Relaxed surfaces of CdAlSiAs3 (P31)

Miller indices refer to the conventional cell with roughly a = 7.0 Å, c = 9.9 Å. A slab's termination, or an adsorbate's site, needn't be the most stable one. Unless it was free, the lattice is the bulk crystal's, which may come from another functional.

A (0001) slab (6 Al, 18 As, 6 Cd and 6 Si atoms), relaxed in r2SCAN with the first 15 atoms held:
36
Lattice="7.0458 0 0 -3.5229 6.1019 0 0 0 31.8331" pbc="T T F"
Cd -0.009 1.292 11.392
Al -0.068 5.371 11.451
As 3.628 3.235 13.786
As -0.107 5.478 13.918
As 0.199 1.48 13.984
Si 2.411 1.388 14.664
Al -1.095 3.357 14.749
Cd 2.408 5.448 14.69
As 2.43 1.525 17.084
As -1.167 3.27 17.216
As 2.142 5.534 17.282
Si 4.638 1.394 17.962
Al 1.163 3.475 18.047
Cd -2.4 5.464 17.988
As 4.51 1.342 20.382
As 5.186 0.025 7.055
As 2.253 2.252 7.069
Cd 0.687 0.223 7.494
Si 4.247 1.835 8.208
As -1.569 3.998 8.252
Al 1.078 4.052 8.254
As -2.276 5.036 10.465
As 4.468 1.328 10.566
As 1.29 3.506 10.682
Si 3.505 3.27 11.409
As 1.208 3.405 20.529
As -2.416 5.244 20.622
Si 3.473 3.309 21.21
Al -0.09 5.378 21.292
Cd -0.056 1.306 21.561
As 3.588 3.071 23.605
As -0.09 5.504 23.773
Al -1.072 3.334 24.033
Cd 2.446 5.333 24.211
As 0.254 1.417 24.288
Si 2.579 1.341 24.998

A (2-1-14) slab (18 Al, 54 As, 18 Cd and 18 Si atoms), relaxed in r2SCAN with the first 36 atoms held:
108
Lattice="12.2037 0 0 0 17.2183 0 0 0 24.8851" pbc="T T F"
As 1.342 11.017 11.239
Si 7.49 0.799 11.426
Cd 11.55 0.817 11.445
As 1.525 5.058 11.393
As 5.534 5.407 11.389
Si 7.496 6.638 11.356
Cd 11.565 6.647 11.382
Si 3.32 12.333 11.388
Cd 7.394 12.352 11.406
Al 11.473 12.434 11.42
As 9.337 16.517 11.407
As 5.478 16.767 11.393
Al 3.357 0.834 11.505
As 9.372 5.195 11.458
Al 3.475 6.648 11.453
As 9.558 10.858 11.512
As 5.19 10.971 11.512
As 1.48 16.554 11.622
As 7.444 8.134 13.263
As 7.627 2.175 13.418
As 11.636 2.524 13.413
Si 1.394 3.755 13.381
Cd 5.464 3.763 13.406
Si 9.422 9.45 13.412
Cd 1.292 9.468 13.43
Al 5.371 9.551 13.445
As 3.235 13.634 13.431
As 11.579 13.884 13.417
As 3.27 2.311 13.483
Al 9.577 3.765 13.477
As 3.456 7.975 13.536
As 11.292 8.088 13.537
Si 1.388 15.135 13.45
Cd 5.448 15.152 13.47
Al 9.459 15.169 13.53
As 7.582 13.671 13.646
As 5.508 5.383 7.007
As 5.606 11.086 6.967
As 1.32 16.77 7.018
As 9.242 4.947 7.243
As 1.623 10.681 7.219
As 5.001 16.469 7.175
As 1.572 4.785 7.306
As 9.22 10.74 7.267
As 9.667 16.386 7.297
Cd 7.349 0.33 7.736
Cd 11.534 11.916 7.706
Cd 11.557 6.155 7.758
Si 3.19 0.462 7.909
Al 11.539 0.602 7.915
Al 3.412 6.239 7.928
Si 7.451 6.204 7.885
Al 3.571 11.968 7.898
Si 7.461 12.068 7.869
Cd 5.438 9.592 9.236
Cd 5.531 3.818 9.267
As 11.655 8.268 9.266
Si 1.39 9.575 9.26
As 7.46 13.959 9.256
Si 9.49 15.248 9.325
Cd 1.327 15.285 9.309
Al 5.373 15.356 9.342
As 11.537 2.524 9.363
Si 1.4 3.705 9.359
Al 9.387 3.795 9.432
As 7.6 8.008 9.415
Al 9.609 9.553 9.402
As 11.351 13.853 9.448
As 3.3 2.242 9.452
As 7.563 2.188 9.541
As 3.263 8.104 9.466
As 3.493 13.758 9.523
As 1.382 5.249 15.238
Si 7.467 0.821 15.39
Si 3.362 6.564 15.431
As 9.353 10.804 15.392
As 1.447 16.549 15.431
As 9.528 5.137 15.512
Al 11.517 6.627 15.476
As 5.476 10.982 15.483
Si 7.471 12.287 15.526
As 9.424 16.69 15.452
As 5.475 16.848 15.482
Al 3.437 0.958 15.603
As 5.343 5.315 15.601
Al 3.4 12.315 15.58
Cd 11.53 1.08 15.652
As 1.42 10.885 15.712
Cd 11.498 12.411 15.657
Cd 7.478 6.868 15.767
Al 5.269 3.326 16.912
Si 1.329 8.964 16.883
Si 9.554 3.334 16.961
Si 1.348 14.79 16.993
Al 9.503 14.798 16.987
Al 9.42 9.034 17.114
Cd 5.53 14.804 17.089
Cd 1.289 3.434 17.208
As 7.499 2.203 17.32
Cd 5.502 9.036 17.279
As 3.164 7.681 17.502
As 11.601 7.928 17.599
As 7.669 13.322 17.626
As 3.202 13.628 17.664
As 3.432 2.059 17.762
As 11.611 13.969 17.9
As 11.236 2.362 18.064
As 7.658 7.94 18.197

A (10-10) slab (6 Al, 18 As, 6 Cd and 6 Si atoms), relaxed in r2SCAN with the first 12 atoms held:
36
Lattice="7.0458 0 0 0 9.8943 0 0 0 24.7239" pbc="T T F"
As 3.722 2.566 11.244
As 5.953 5.667 11.199
Si 5.934 3.247 11.336
Si 1.115 6.545 11.33
As 0.987 8.965 11.382
Cd 3.514 9.868 11.432
As 6.939 2.501 13.348
As 2.142 5.864 13.292
Cd 2.408 3.272 13.378
Cd 4.646 6.57 13.362
Al 6.978 0.033 13.455
As 4.705 9.162 13.636
As 5.446 5.9 6.856
As 3.203 2.569 7.093
As 1.031 9.403 7.337
Cd 5.607 3.458 7.68
Cd 0.673 6.784 7.651
Al 3.223 0.351 7.944
Al 4.736 6.512 9.07
Al 2.461 3.321 9.282
As 4.82 9.001 9.295
As 2.351 5.814 9.436
Si 0.003 9.845 9.361
As 0.125 2.359 9.533
Al 1.216 6.684 15.35
As 1.272 9.128 15.379
Al 6.01 3.253 15.527
As 5.978 5.721 15.524
Si 3.54 9.776 15.542
As 3.667 2.308 15.601
Si 2.064 3.455 16.784
Si 4.379 6.713 16.793
Cd 6.697 0.197 17.166
As 2.369 5.71 17.391
As 4.35 8.902 17.608
As 0.069 2.745 17.673

A (10-11) slab (6 Al, 18 As, 6 Cd and 6 Si atoms), relaxed in r2SCAN with the first 12 atoms held:
36
Lattice="7.0458 0 0 3.5229 11.6245 0 0 0 23.5469" pbc="T T F"
As 5.953 2.421 10.499
As 4.797 6.354 10.656
As 3.416 10.222 10.666
Si 1.115 3.1 11.071
Cd 5.931 10.864 11.096
Si 7.042 6.917 11.163
As 2.142 1.49 12.384
As 8.033 5.132 12.385
As 7.151 8.933 12.506
Cd 4.646 2.054 12.814
Cd 3.514 5.875 12.903
Al 9.474 9.816 12.907
As 5.175 5.259 6.959
As 4.49 7.693 7.052
As 7.088 0.638 7.293
Cd 7.55 5.106 7.965
Cd 6.564 8.887 8.008
Al 2.087 1.236 8.343
As 7.316 11.285 8.799
As 2.352 3.534 9.099
Al 4.729 4.355 9.206
Si 6.028 0.304 9.28
As 8.285 7.298 9.253
Al 3.564 8.051 9.327
As 3.819 8.218 14.109
As 5.925 0.215 14.253
As 4.816 4.205 14.468
Al 1.16 1.13 14.592
Si 6.059 8.69 14.605
Al 7.171 4.878 14.735
Si 4.061 0.582 15.498
Si 3.461 2.829 15.628
Cd 9.116 7.733 15.825
As 5.817 10.793 15.824
As 1.233 3.076 16.123
As 6.741 6.97 16.12
